Relaxed structures: LaHI2

In LaHI2, every La atom was replaced by Y, Ce or Lu. Each began in the structure of LaHI2, and the atoms and the lattice relaxed within its symmetry.

LaHI2 (P63/mmc), relaxed in rev-vdW-DF2 (VASP):
{"group": "P6_3/mmc", "cell": {"a": 4.203, "c": 15.465}, "sites": [["H", "2c", "1/3", "2/3", 0.25], ["I", "4f", "1/3", "2/3", 0.6089], ["La", "2b", 0, 0, 0.25]]}

LaHI2 (P63/mmc), relaxed in vdW-DF (SIESTA):
{"group": "P6_3/mmc", "cell": {"a": 4.307, "c": 16.279}, "sites": [["H", "2c", "1/3", "2/3", 0.25], ["I", "4f", "1/3", "2/3", 0.6124], ["La", "2b", 0, 0, 0.25]]}

YHI2 (P63/mmc), relaxed in rev-vdW-DF2 (VASP) (doubtful):
{"group": "P6_3/mmc", "cell": {"a": 3.97, "c": 15.376}, "sites": [["H", "2c", "1/3", "2/3", 0.25], ["I", "4f", "1/3", "2/3", 0.6125], ["Y", "2b", 0, 0, 0.25]]}

YHI2 (P63/mmc), relaxed in r2SCAN+D3(BJ) (GPAW):
{"group": "P6_3/mmc", "cell": {"a": 3.985, "c": 15.488}, "sites": [["H", "2c", "1/3", "2/3", 0.25], ["I", "4f", "1/3", "2/3", 0.6137], ["Y", "2b", 0, 0, 0.25]]}

CeHI2 (P63/mmc), spin-polarized, relaxed in rev-vdW-DF2 (VASP):
{"group": "P6_3/mmc", "cell": {"a": 4.123, "c": 15.402}, "sites": [["Ce", "2b", 0, 0, 0.25], ["H", "2c", "1/3", "2/3", 0.25], ["I", "4f", "1/3", "2/3", 0.6094]]}

CeHI2 (P63/mmc), spin-polarized, relaxed in r2SCAN+D3(BJ) (GPAW):
{"group": "P6_3/mmc", "cell": {"a": 4.142, "c": 15.571}, "sites": [["Ce", "2b", 0, 0, 0.25], ["H", "2c", "1/3", "2/3", 0.25], ["I", "4f", "1/3", "2/3", 0.6108]]}

LuHI2 (P63/mmc), relaxed in r2SCAN+D3(BJ) (GPAW):
{"group": "P6_3/mmc", "cell": {"a": 3.905, "c": 15.423}, "sites": [["H", "2c", "1/3", "2/3", 0.25], ["I", "4f", "1/3", "2/3", 0.6151], ["Lu", "2b", 0, 0, 0.25]]}

LuHI2 (P63/mmc), relaxed in vdW-DF (SIESTA):
{"group": "P6_3/mmc", "cell": {"a": 4.003, "c": 16.134}, "sites": [["H", "2c", "1/3", "2/3", 0.25], ["I", "4f", "1/3", "2/3", 0.6173], ["Lu", "2b", 0, 0, 0.25]]}

LuHI2 (P63/mmc), held on the lattice of LaHI2, relaxed in rev-vdW-DF2 (VASP):
{"group": "P6_3/mmc", "cell": {"a": 4.203, "c": 15.464}, "sites": [["H", "2c", "1/3", "2/3", 0.25], ["I", "4f", "1/3", "2/3", 0.6204], ["Lu", "2b", 0, 0, 0.25]]}

LuHI2 (P63/mmc), held on the lattice of LaHI2, relaxed in r2SCAN+D3(BJ) (GPAW):
{"group": "P6_3/mmc", "cell": {"a": 4.222, "c": 15.609}, "sites": [["H", "2c", "1/3", "2/3", 0.25], ["I", "4f", "1/3", "2/3", 0.6221], ["Lu", "2b", 0, 0, 0.25]]}
